Relaxed structures: Pbam PbZrO3(001) on C2/m Ga4GeO8(001)

1 cell of PbZrO3(001) on 4 of Ga4GeO8(001), with [100] along [010]; the film is strained by +3.2% and +2.3% in the plane and −1.6% along its normal. The learned potential PET-MAD placed the film on the substrate, for up to three pairs of terminations. DFT then relaxed up to 6 Å on each side of the interface, with the rest of the substrate held and the rest of the film rigid, and the same atoms of each slab alone.

The interface (48 Ga, 12 Ge, 168 O, 24 Pb and 24 Zr atoms), relaxed in r2SCAN+rVV10:
276
Lattice="-6.0142 0 0 0 -12.1829 0 0 0 60.48" pbc="T T F"
O -4.508 -10.882 7.252
O -1.501 -10.882 7.252
O -6.012 -4.791 7.252
O -3.004 -4.791 7.252
O -4.51 -7.479 7.957
O -1.503 -7.479 7.957
O -6.013 -1.388 7.957
O -3.006 -1.388 7.957
Ga -6.013 -6.34 8.164
Ga -3.006 -6.34 8.164
Ga -4.51 -0.248 8.164
Ga -1.502 -0.248 8.164
Ga -4.51 -9.4 8.277
Ga -1.503 -9.4 8.277
Ga -6.014 -3.309 8.277
Ga -3.006 -3.309 8.277
O -3.007 -9.536 9.338
O 0 -9.536 9.338
O -4.51 -3.444 9.338
O -1.503 -3.444 9.338
O -4.511 -11.796 10.01
O -1.504 -11.796 10.01
O -3.008 -5.704 10.01
O -0.001 -5.704 10.01
Ge -3.007 -10.788 10.758
Ge 0 -10.788 10.758
Ge -4.511 -4.696 10.758
Ge -1.504 -4.696 10.758
O -4.511 -9.745 11.366
O -1.504 -9.745 11.366
O -3.007 -3.654 11.366
O 0 -3.654 11.366
O -3.007 -11.597 12.419
O 0 -11.597 12.419
O -4.511 -5.506 12.419
O -1.504 -5.506 12.419
Ga -4.511 -8.833 12.925
Ga -1.504 -8.833 12.925
Ga -3.007 -2.742 12.925
Ga 0 -2.742 12.925
O -3.007 -7.819 13.104
O 0 -7.819 13.104
O -4.511 -1.728 13.104
O -1.504 -1.728 13.104
Ga -4.511 -12.016 13.536
Ga -1.504 -12.016 13.536
Ga -3.007 -5.924 13.536
Ga 0 -5.924 13.536
O -4.511 -10.098 14.31
O -1.504 -10.098 14.31
O -3.007 -4.006 14.31
O 0 -4.006 14.31
O -4.511 -6.139 14.894
O -1.504 -6.139 14.894
O -3.007 -0.048 14.894
O 0 -0.048 14.894
Ga -3.007 -10.313 15.668
Ga 0 -10.313 15.668
Ga -4.511 -4.221 15.668
Ga -1.504 -4.221 15.668
O -3.007 -8.418 16.1
O 0 -8.418 16.1
O -4.511 -2.326 16.1
O -1.504 -2.326 16.1
Ga -4.511 -7.403 16.279
Ga -1.504 -7.403 16.279
Ga -3.007 -1.312 16.279
Ga 0 -1.312 16.279
O -4.511 -10.731 16.785
O -1.504 -10.731 16.785
O -3.007 -4.64 16.785
O 0 -4.64 16.785
O -4.511 -6.533 17.905
O -1.504 -6.533 17.905
O -3.007 -0.442 17.905
O 0 -0.442 17.905
Ge -4.511 -11.504 18.446
Ge -1.504 -11.504 18.446
Ge -3.007 -5.412 18.446
Ge 0 -5.412 18.446
O -3.007 -10.383 18.987
O 0 -10.383 18.987
O -4.511 -4.292 18.987
O -1.504 -4.292 18.987
O -3.007 -6.185 20.106
O 0 -6.185 20.106
O -4.511 -0.093 20.106
O -1.504 -0.093 20.106
Ga -3.007 -9.513 20.613
Ga 0 -9.513 20.613
Ga -4.511 -3.421 20.613
Ga -1.504 -3.421 20.613
O -4.511 -8.498 20.791
O -1.504 -8.498 20.791
O -3.007 -2.407 20.791
O 0 -2.407 20.791
Ga -4.511 -6.603 21.224
Ga -1.504 -6.603 21.224
Ga -3.007 -0.512 21.224
Ga 0 -0.512 21.224
O -3.007 -10.777 21.998
O 0 -10.777 21.998
O -4.511 -4.685 21.998
O -1.504 -4.685 21.998
O -3.007 -6.818 22.581
O 0 -6.818 22.581
O -4.511 -0.727 22.581
O -1.504 -0.727 22.581
Ga -4.511 -10.992 23.356
Ga -1.504 -10.992 23.356
Ga -3.007 -4.9 23.356
Ga 0 -4.9 23.356
O -4.511 -9.097 23.788
O -1.504 -9.097 23.788
O -3.007 -3.005 23.788
O 0 -3.005 23.788
Ga -3.007 -8.083 23.966
Ga 0 -8.083 23.966
Ga -4.511 -1.991 23.966
Ga -1.504 -1.991 23.966
O -6.009 -11.397 24.467
O -3.002 -11.402 24.482
O -4.516 -5.305 24.467
O -1.509 -5.311 24.483
O -3.014 -7.207 25.583
O -0.015 -7.195 25.566
O -4.495 -1.105 25.567
O -1.496 -1.114 25.582
Ge -5.994 -12.175 26.111
Ge -4.53 -6.083 26.112
Ge -1.514 -6.109 26.148
Ge -2.996 -0.018 26.147
O -4.495 -11.052 26.692
O -1.474 -11.071 26.68
O -3.037 -4.979 26.681
O -0.016 -4.959 26.689
O -4.567 -6.932 27.712
O -5.957 -0.841 27.712
O -1.485 -7 27.781
O -3.027 -0.909 27.78
Ga -4.465 -10.174 28.318
Ga -1.451 -10.202 28.308
Ga -3.06 -4.11 28.308
Ga -0.045 -4.083 28.317
O -2.942 -9.181 28.48
O -1.568 -3.09 28.479
O -5.989 -9.229 28.793
Ga -3.088 -7.301 28.81
O -4.536 -3.137 28.792
Ga -1.423 -1.209 28.809
Ga -5.989 -7.089 28.98
Ga -4.536 -0.998 28.98
O -1.606 -11.6 29.493
O -2.905 -5.508 29.493
O -4.399 -11.414 29.656
O -0.112 -5.322 29.657
O -4.419 -7.628 30.183
O -0.092 -1.538 30.182
O -1.125 -7.476 30.673
O -3.386 -1.385 30.674
Zr -2.767 -11.585 31.136
Zr -1.745 -5.493 31.136
Zr -5.571 -8.905 31.247
Zr -4.955 -2.815 31.246
O -1.049 -10.255 31.691
O -3.463 -4.164 31.691
O -3.913 -10.068 31.809
O -0.6 -3.975 31.81
Pb -5.817 -11.723 33.142
O -5.356 -8.231 33.109
O -2.323 -6.131 33.082
Pb -4.709 -5.633 33.143
O -5.17 -2.14 33.109
O -2.188 -0.041 33.082
Pb -2.443 -8.828 33.182
Pb -2.069 -2.736 33.181
O -0.7 -10.322 34.829
O -3.814 -4.231 34.832
O -3.698 -10.18 34.88
O -0.814 -4.089 34.882
Zr -2.458 -11.806 35.132
Zr -5.375 -8.714 35.123
Zr -2.054 -5.717 35.131
Zr -5.152 -2.621 35.122
O -3.763 -7.206 35.471
O -0.746 -7.222 35.459
O -3.767 -1.13 35.459
O -0.75 -1.116 35.474
Pb -5.657 -11.805 37.125
O -2.072 -11.408 37.124
O -5.081 -9.101 37.124
Pb -2.652 -8.71 37.125
Pb -4.867 -5.701 37.123
O -2.44 -5.318 37.124
O -5.444 -3.006 37.124
Pb -1.861 -2.621 37.124
O -3.762 -7.206 38.776
O -0.752 -1.117 38.772
O -0.758 -7.213 38.97
O -3.761 -1.114 38.973
Zr -2.359 -11.8 39.136
Zr -5.369 -8.706 39.135
Zr -2.152 -5.71 39.136
Zr -5.158 -2.615 39.137
O -0.568 -10.367 39.382
O -3.574 -10.141 39.38
O -3.942 -4.272 39.38
O -0.935 -4.051 39.377
O -1.941 -12.104 41.153
Pb -5.61 -11.676 41.156
Pb -2.604 -8.831 41.153
O -4.949 -8.407 41.152
O -2.569 -6.005 41.153
Pb -4.914 -5.585 41.153
Pb -1.907 -2.741 41.153
O -5.577 -2.318 41.154
O -0.57 -10.364 42.924
O -3.577 -10.144 42.924
O -3.944 -4.274 42.927
O -0.936 -4.051 42.93
Zr -2.36 -11.8 43.17
Zr -5.367 -8.707 43.17
Zr -2.152 -5.711 43.172
Zr -5.159 -2.615 43.171
O -0.755 -7.211 43.333
O -3.759 -1.115 43.335
O -3.763 -7.206 43.531
O -0.75 -1.116 43.533
Pb -5.657 -11.805 45.185
O -2.072 -11.408 45.183
O -5.081 -9.101 45.183
Pb -2.652 -8.71 45.184
Pb -4.867 -5.701 45.182
O -2.44 -5.318 45.183
O -5.444 -3.006 45.183
Pb -1.861 -2.621 45.183
O -3.762 -7.206 46.835
O -0.752 -1.117 46.831
O -0.758 -7.213 47.03
O -3.761 -1.114 47.033
Zr -2.359 -11.8 47.195
Zr -5.369 -8.706 47.194
Zr -2.152 -5.71 47.195
Zr -5.158 -2.615 47.196
O -0.568 -10.367 47.441
O -3.574 -10.141 47.439
O -3.942 -4.272 47.439
O -0.935 -4.051 47.436
O -1.938 -11.989 49.22
Pb -5.601 -11.625 49.2
Pb -2.596 -8.879 49.198
O -4.948 -8.528 49.22
O -2.571 -5.891 49.22
Pb -4.928 -5.528 49.201
Pb -1.918 -2.792 49.2
O -5.577 -2.436 49.221
O -0.373 -10.454 51.084
O -3.378 -10.058 51.08
O -4.138 -4.36 51.083
O -1.131 -3.968 51.079
Zr -2.31 -11.892 51.283
Zr -5.318 -8.617 51.283
Zr -2.206 -5.801 51.285
Zr -5.213 -2.525 51.285
O -0.757 -7.212 51.418
O -3.762 -1.115 51.421
O -3.763 -7.209 51.522
O -0.756 -1.123 51.523
Pb -5.72 -11.452 53.16
O -1.984 -11.276 53.21
O -4.994 -9.234 53.209
Pb -2.717 -9.06 53.159
Pb -4.809 -5.36 53.161
O -2.533 -5.182 53.211
O -5.539 -3.143 53.212
Pb -1.797 -2.97 53.163

The strained slab of Pbam PbZrO3(001) alone (72 O, 24 Pb and 24 Zr atoms), relaxed in r2SCAN+rVV10:
120
Lattice="-6.0142 0 0 0 -12.1829 0 0 0 35.84" pbc="T T F"
O -3.753 -7.214 6.725
O -0.748 -1.13 6.73
O -0.726 -7.224 6.835
O -3.731 -1.122 6.836
Zr -2.247 -11.911 7.094
Zr -5.253 -8.611 7.093
Zr -2.232 -5.879 7.076
Zr -5.24 -2.465 7.075
O -0.807 -4.177 7.248
O -3.654 -10.252 7.263
O -0.645 -10.274 7.263
O -3.812 -4.164 7.251
Pb -5.107 -5.411 8.788
Pb -2.105 -2.924 8.774
Pb -5.437 -11.507 8.909
Pb -2.429 -9.014 8.912
O -2.052 -12.091 8.997
O -5.057 -8.434 8.997
O -2.418 -6.016 8.983
O -5.422 -2.329 8.983
O -0.612 -10.317 10.712
O -3.617 -10.203 10.716
O -3.887 -4.239 10.719
O -0.879 -4.102 10.721
Zr -2.362 -11.843 11.042
Zr -5.371 -8.678 11.042
Zr -2.164 -5.705 11.024
Zr -5.171 -2.633 11.024
O -0.766 -7.215 11.237
O -3.769 -1.126 11.239
O -3.763 -7.213 11.38
O -0.749 -1.123 11.383
Pb -5.656 -11.812 13.034
O -2.072 -11.415 13.032
O -5.081 -9.109 13.032
Pb -2.652 -8.718 13.033
Pb -4.867 -5.708 13.031
O -2.439 -5.325 13.032
O -5.443 -3.013 13.032
Pb -1.86 -2.628 13.033
O -3.762 -7.213 14.684
O -0.752 -1.125 14.68
O -0.757 -7.22 14.879
O -3.761 -1.121 14.882
Zr -2.359 -11.808 15.045
Zr -5.368 -8.714 15.044
Zr -2.152 -5.718 15.044
Zr -5.158 -2.623 15.045
O -0.568 -10.374 15.29
O -3.573 -10.148 15.289
O -3.942 -4.28 15.288
O -0.935 -4.058 15.286
O -1.941 -12.111 17.062
Pb -5.61 -11.684 17.064
Pb -2.604 -8.838 17.062
O -4.949 -8.415 17.061
O -2.569 -6.012 17.062
Pb -4.914 -5.592 17.061
Pb -1.906 -2.748 17.061
O -5.577 -2.326 17.062
O -0.57 -10.371 18.832
O -3.576 -10.151 18.832
O -3.944 -4.282 18.835
O -0.936 -4.058 18.838
Zr -2.359 -11.808 19.078
Zr -5.367 -8.714 19.079
Zr -2.151 -5.718 19.08
Zr -5.159 -2.622 19.079
O -0.755 -7.218 19.241
O -3.759 -1.123 19.244
O -3.763 -7.213 19.439
O -0.749 -1.123 19.442
Pb -5.656 -11.812 21.093
O -2.072 -11.415 21.091
O -5.081 -9.109 21.091
Pb -2.652 -8.718 21.093
Pb -4.867 -5.708 21.09
O -2.439 -5.325 21.091
O -5.443 -3.013 21.091
Pb -1.86 -2.628 21.092
O -3.762 -7.213 22.744
O -0.752 -1.125 22.74
O -0.757 -7.22 22.938
O -3.761 -1.121 22.941
Zr -2.359 -11.808 23.104
Zr -5.368 -8.714 23.103
Zr -2.152 -5.718 23.103
Zr -5.158 -2.623 23.104
O -0.568 -10.374 23.349
O -3.573 -10.148 23.348
O -3.942 -4.28 23.348
O -0.935 -4.058 23.345
O -1.938 -11.996 25.129
Pb -5.6 -11.632 25.109
Pb -2.596 -8.886 25.107
O -4.948 -8.535 25.129
O -2.571 -5.899 25.129
Pb -4.927 -5.536 25.109
Pb -1.917 -2.8 25.108
O -5.577 -2.443 25.129
O -0.373 -10.462 26.993
O -3.378 -10.066 26.988
O -4.138 -4.368 26.991
O -1.131 -3.976 26.988
Zr -2.309 -11.899 27.192
Zr -5.318 -8.624 27.192
Zr -2.205 -5.808 27.193
Zr -5.213 -2.532 27.194
O -0.756 -7.22 27.327
O -3.762 -1.122 27.329
O -3.762 -7.217 27.43
O -0.756 -1.13 27.432
Pb -5.72 -11.459 29.068
O -1.984 -11.283 29.118
O -4.993 -9.241 29.117
Pb -2.716 -9.067 29.067
Pb -4.808 -5.367 29.069
O -2.533 -5.19 29.12
O -5.538 -3.15 29.12
Pb -1.797 -2.978 29.071

The interface (48 Ga, 12 Ge, 168 O, 24 Pb and 24 Zr atoms), relaxed in r2SCAN+rVV10:
276
Lattice="-6.0142 0 0 0 -12.1829 0 0 0 60.48" pbc="T T F"
O -4.508 -10.882 7.267
O -1.501 -10.882 7.267
O -6.012 -4.791 7.267
O -3.004 -4.791 7.267
O -4.51 -7.479 7.972
O -1.503 -7.479 7.972
O -6.013 -1.388 7.972
O -3.006 -1.388 7.972
Ga -6.013 -6.34 8.18
Ga -3.006 -6.34 8.18
Ga -4.51 -0.248 8.18
Ga -1.502 -0.248 8.18
Ga -4.51 -9.4 8.293
Ga -1.503 -9.4 8.293
Ga -6.014 -3.309 8.293
Ga -3.006 -3.309 8.293
O -3.007 -9.536 9.353
O 0 -9.536 9.353
O -4.51 -3.444 9.353
O -1.503 -3.444 9.353
O -4.511 -11.796 10.025
O -1.504 -11.796 10.025
O -3.008 -5.704 10.025
O -0.001 -5.704 10.025
Ge -3.007 -10.788 10.774
Ge 0 -10.788 10.774
Ge -4.511 -4.696 10.774
Ge -1.504 -4.696 10.774
O -4.511 -9.745 11.382
O -1.504 -9.745 11.382
O -3.007 -3.654 11.382
O 0 -3.654 11.382
O -3.007 -11.597 12.434
O 0 -11.597 12.434
O -4.511 -5.506 12.434
O -1.504 -5.506 12.434
Ga -4.511 -8.833 12.941
Ga -1.504 -8.833 12.941
Ga -3.007 -2.742 12.941
Ga 0 -2.742 12.941
O -3.007 -7.819 13.119
O 0 -7.819 13.119
O -4.511 -1.728 13.119
O -1.504 -1.728 13.119
Ga -4.511 -12.016 13.551
Ga -1.504 -12.016 13.551
Ga -3.007 -5.924 13.551
Ga 0 -5.924 13.551
O -4.511 -10.098 14.326
O -1.504 -10.098 14.326
O -3.007 -4.006 14.326
O 0 -4.006 14.326
O -4.511 -6.139 14.909
O -1.504 -6.139 14.909
O -3.007 -0.048 14.909
O 0 -0.048 14.909
Ga -3.007 -10.313 15.683
Ga 0 -10.313 15.683
Ga -4.511 -4.221 15.683
Ga -1.504 -4.221 15.683
O -3.007 -8.418 16.116
O 0 -8.418 16.116
O -4.511 -2.326 16.116
O -1.504 -2.326 16.116
Ga -4.511 -7.403 16.294
Ga -1.504 -7.403 16.294
Ga -3.007 -1.312 16.294
Ga 0 -1.312 16.294
O -4.511 -10.731 16.801
O -1.504 -10.731 16.801
O -3.007 -4.64 16.801
O 0 -4.64 16.801
O -4.511 -6.533 17.92
O -1.504 -6.533 17.92
O -3.007 -0.442 17.92
O 0 -0.442 17.92
Ge -4.511 -11.504 18.461
Ge -1.504 -11.504 18.461
Ge -3.007 -5.412 18.461
Ge 0 -5.412 18.461
O -3.007 -10.383 19.002
O 0 -10.383 19.002
O -4.511 -4.292 19.002
O -1.504 -4.292 19.002
O -3.007 -6.185 20.122
O 0 -6.185 20.122
O -4.511 -0.093 20.122
O -1.504 -0.093 20.122
Ga -3.007 -9.513 20.629
Ga 0 -9.513 20.629
Ga -4.511 -3.421 20.629
Ga -1.504 -3.421 20.629
O -4.511 -8.498 20.807
O -1.504 -8.498 20.807
O -3.007 -2.407 20.807
O 0 -2.407 20.807
Ga -4.511 -6.603 21.239
Ga -1.504 -6.603 21.239
Ga -3.007 -0.512 21.239
Ga 0 -0.512 21.239
O -3.007 -10.777 22.013
O 0 -10.777 22.013
O -4.511 -4.685 22.013
O -1.504 -4.685 22.013
O -3.007 -6.818 22.597
O 0 -6.818 22.597
O -4.511 -0.727 22.597
O -1.504 -0.727 22.597
Ga -4.511 -10.992 23.371
Ga -1.504 -10.992 23.371
Ga -3.007 -4.9 23.371
Ga 0 -4.9 23.371
O -4.511 -9.097 23.803
O -1.504 -9.097 23.803
O -3.007 -3.005 23.803
O 0 -3.005 23.803
Ga -3.007 -8.083 23.982
Ga 0 -8.083 23.982
Ga -4.511 -1.991 23.982
Ga -1.504 -1.991 23.982
O -6.01 -11.408 24.495
O -3.003 -11.402 24.479
O -4.516 -5.314 24.496
O -1.508 -5.31 24.48
O -3.015 -7.197 25.585
O -0.004 -7.209 25.602
O -4.506 -1.116 25.601
O -1.493 -1.105 25.584
Ge -2.992 -12.175 26.128
Ge -1.517 -6.083 26.129
Ge -4.518 -6.108 26.16
Ge -6.007 -0.015 26.161
O -4.482 -11.062 26.686
O -1.492 -11.041 26.689
O -0.026 -4.968 26.683
O -3.019 -4.949 26.687
O -1.555 -6.912 27.742
O -2.958 -0.818 27.742
O -4.477 -6.975 27.796
O -0.035 -0.882 27.797
Ga -4.457 -10.186 28.31
Ga -1.456 -10.146 28.294
Ga -3.054 -4.055 28.294
Ga -0.054 -4.095 28.309
O -5.948 -9.16 28.479
O -4.577 -3.069 28.478
O -2.979 -9.213 28.798
Ga -0.062 -7.282 28.841
O -1.531 -3.122 28.798
Ga -4.45 -1.191 28.841
Ga -2.977 -7.051 29.014
Ga -1.535 -0.96 29.015
O -4.635 -11.579 29.492
O -5.891 -5.487 29.492
O -1.426 -11.351 29.676
O -3.086 -5.259 29.676
O -1.41 -7.612 30.21
O -3.103 -1.52 30.211
O -4.144 -7.454 30.638
O -0.369 -1.362 30.638
Zr -5.801 -11.55 31.139
Zr -4.726 -5.458 31.139
Zr -2.521 -8.987 31.195
Zr -1.992 -2.894 31.195
O -4.087 -10.252 31.651
O -0.425 -4.16 31.651
O -0.923 -10.054 31.878
O -3.59 -3.962 31.877
Pb -2.833 -11.798 33.149
O -2.612 -8.278 33.084
O -5.279 -6.142 33.064
Pb -1.68 -5.707 33.146
O -1.901 -2.186 33.085
O -5.248 -0.051 33.065
Pb -5.188 -8.747 33.155
Pb -5.338 -2.656 33.156
O -3.832 -10.302 34.739
O -0.682 -4.211 34.738
O -0.841 -10.298 34.939
O -3.674 -4.205 34.939
Zr -5.454 -11.761 35.1
Zr -2.236 -8.754 35.066
Zr -5.074 -5.669 35.1
Zr -2.277 -2.664 35.067
O -0.931 -7.146 35.265
O -3.581 -1.054 35.266
O -3.905 -7.324 35.448
O -0.608 -1.234 35.45
Pb -2.605 -11.927 37.102
O -4.95 -11.503 37.101
O -2.57 -9.1 37.102
Pb -4.915 -8.68 37.102
Pb -1.908 -5.836 37.101
O -5.579 -5.414 37.103
O -1.942 -3.016 37.102
Pb -5.611 -2.589 37.105
O -3.945 -7.37 38.876
O -0.938 -7.146 38.879
O -0.571 -1.277 38.873
O -3.578 -1.057 38.873
Zr -5.368 -11.802 39.119
Zr -2.153 -8.807 39.12
Zr -5.16 -5.71 39.12
Zr -2.361 -2.713 39.119
O -0.757 -10.307 39.282
O -3.76 -4.211 39.284
O -3.764 -10.301 39.48
O -0.751 -4.211 39.482
Pb -2.653 -11.806 41.133
Pb -4.868 -8.796 41.13
O -2.441 -8.413 41.132
O -5.445 -6.101 41.132
Pb -1.862 -5.716 41.132
Pb -5.658 -2.717 41.133
O -2.074 -2.32 41.132
O -5.082 -0.014 41.132
O -3.763 -10.301 42.784
O -0.753 -4.213 42.78
O -0.759 -10.308 42.978
O -3.762 -4.209 42.981
Zr -5.37 -11.802 43.143
Zr -2.153 -8.806 43.144
Zr -5.16 -5.711 43.145
Zr -2.361 -2.713 43.144
O -3.943 -7.368 43.388
O -0.937 -7.147 43.385
O -0.569 -1.279 43.39
O -3.575 -1.054 43.388
Pb -2.605 -11.927 45.161
O -4.95 -11.503 45.161
O -2.57 -9.1 45.161
Pb -4.915 -8.68 45.161
Pb -1.908 -5.836 45.161
O -5.579 -5.414 45.162
O -1.942 -3.016 45.161
Pb -5.611 -2.589 45.164
O -3.945 -7.37 46.935
O -0.938 -7.146 46.938
O -0.571 -1.277 46.932
O -3.578 -1.057 46.932
Zr -5.368 -11.802 47.178
Zr -2.153 -8.807 47.18
Zr -5.16 -5.71 47.179
Zr -2.361 -2.713 47.178
O -0.757 -10.307 47.341
O -3.76 -4.211 47.343
O -3.764 -10.301 47.539
O -0.751 -4.211 47.541
O -5.092 -12.175 49.194
Pb -2.666 -11.777 49.183
Pb -4.862 -8.818 49.172
O -2.429 -8.444 49.196
O -5.433 -6.075 49.196
Pb -1.856 -5.685 49.171
Pb -5.67 -2.735 49.186
O -2.082 -2.345 49.194
O -3.779 -10.297 50.744
O -0.768 -4.225 50.744
Zr -5.358 -11.848 51.236
O -0.77 -10.319 51.189
Zr -2.173 -8.757 51.239
Zr -5.178 -5.757 51.238
O -3.767 -4.205 51.187
Zr -2.348 -2.666 51.236
O -4 -7.438 51.476
O -0.991 -7.083 51.481
O -0.495 -1.367 51.472
O -3.504 -0.971 51.472
Pb -2.623 -11.653 53.187
O -4.826 -11.306 53.153
O -2.705 -9.313 53.152
Pb -4.905 -8.966 53.172
Pb -1.894 -5.551 53.171
O -5.709 -5.199 53.152
O -1.817 -3.204 53.154
Pb -5.632 -2.862 53.194

The strained slab of Pbam PbZrO3(001) alone (72 O, 24 Pb and 24 Zr atoms), relaxed in r2SCAN+rVV10:
120
Lattice="-6.0142 0 0 0 -12.1829 0 0 0 35.84" pbc="T T F"
O -0.745 -1.191 6.724
O -3.749 -1.141 6.726
O -3.739 -7.345 6.899
O -0.727 -7.186 6.907
Zr -5.326 -12.014 7.037
O -0.571 -10.223 6.967
Zr -2.13 -8.799 7.046
Zr -5.136 -5.693 7.05
O -3.572 -4.298 6.967
Zr -2.315 -2.503 7.039
O -3.665 -10.296 7.197
O -0.661 -4.234 7.182
Pb -5.103 -8.831 8.402
Pb -2.082 -5.661 8.424
O -5.16 -12.109 8.961
O -2.158 -8.645 8.957
O -5.165 -5.887 8.956
O -2.157 -2.419 8.963
Pb -2.593 -11.62 9.113
Pb -5.595 -2.85 9.187
O -3.748 -10.339 10.667
O -0.751 -4.197 10.664
O -0.837 -10.373 10.908
O -3.858 -4.141 10.901
Zr -5.381 -11.754 11.024
Zr -2.19 -8.753 11.024
Zr -5.201 -5.772 11.023
Zr -2.385 -2.759 11.029
O -0.527 -1.307 11.19
O -3.551 -1.054 11.217
O -3.851 -7.318 11.298
O -0.843 -7.204 11.298
Pb -2.606 -11.929 13.027
O -4.95 -11.506 13.026
O -2.571 -9.103 13.027
Pb -4.916 -8.683 13.027
Pb -1.908 -5.839 13.026
O -5.579 -5.417 13.027
O -1.943 -3.019 13.027
Pb -5.612 -2.592 13.029
O -3.946 -7.373 14.8
O -0.938 -7.149 14.803
O -0.571 -1.28 14.797
O -3.578 -1.059 14.797
Zr -5.369 -11.805 15.044
Zr -2.153 -8.809 15.045
Zr -5.161 -5.713 15.044
Zr -2.361 -2.716 15.043
O -0.757 -10.309 15.206
O -3.761 -4.214 15.209
O -3.764 -10.304 15.404
O -0.751 -4.214 15.407
Pb -2.654 -11.809 17.058
Pb -4.868 -8.799 17.055
O -2.441 -8.416 17.056
O -5.445 -6.104 17.056
Pb -1.862 -5.719 17.057
Pb -5.658 -2.72 17.058
O -2.074 -2.323 17.056
O -5.083 -0.017 17.056
O -3.764 -10.304 18.709
O -0.753 -4.216 18.705
O -0.759 -10.311 18.903
O -3.762 -4.212 18.906
Zr -5.37 -11.805 19.068
Zr -2.154 -8.809 19.068
Zr -5.16 -5.713 19.069
Zr -2.361 -2.716 19.069
O -3.943 -7.371 19.313
O -0.937 -7.149 19.31
O -0.57 -1.282 19.314
O -3.575 -1.056 19.313
Pb -2.606 -11.929 21.086
O -4.95 -11.506 21.085
O -2.571 -9.103 21.086
Pb -4.916 -8.683 21.086
Pb -1.908 -5.839 21.085
O -5.579 -5.417 21.086
O -1.943 -3.019 21.086
Pb -5.612 -2.592 21.088
O -3.946 -7.373 22.86
O -0.938 -7.149 22.863
O -0.571 -1.28 22.856
O -3.578 -1.059 22.856
Zr -5.369 -11.805 23.103
Zr -2.153 -8.809 23.104
Zr -5.161 -5.713 23.104
Zr -2.361 -2.716 23.103
O -0.757 -10.309 23.265
O -3.761 -4.214 23.268
O -3.764 -10.304 23.463
O -0.751 -4.214 23.466
O -5.093 -12.178 25.119
Pb -2.667 -11.779 25.108
Pb -4.862 -8.821 25.096
O -2.429 -8.447 25.12
O -5.434 -6.078 25.12
Pb -1.856 -5.688 25.095
Pb -5.671 -2.737 25.11
O -2.082 -2.348 25.119
O -3.779 -10.3 26.669
O -0.769 -4.228 26.669
O -0.77 -10.322 27.114
O -3.768 -4.208 27.112
Zr -5.358 -11.851 27.16
Zr -2.173 -8.76 27.163
Zr -5.178 -5.76 27.163
Zr -2.348 -2.668 27.161
O -4 -7.44 27.401
O -0.991 -7.086 27.405
O -0.496 -1.37 27.396
O -3.504 -0.973 27.397
Pb -2.623 -11.656 29.111
O -4.827 -11.309 29.078
O -2.706 -9.316 29.076
Pb -4.905 -8.969 29.097
Pb -1.894 -5.554 29.095
O -5.709 -5.202 29.077
O -1.818 -3.207 29.079
Pb -5.633 -2.865 29.118
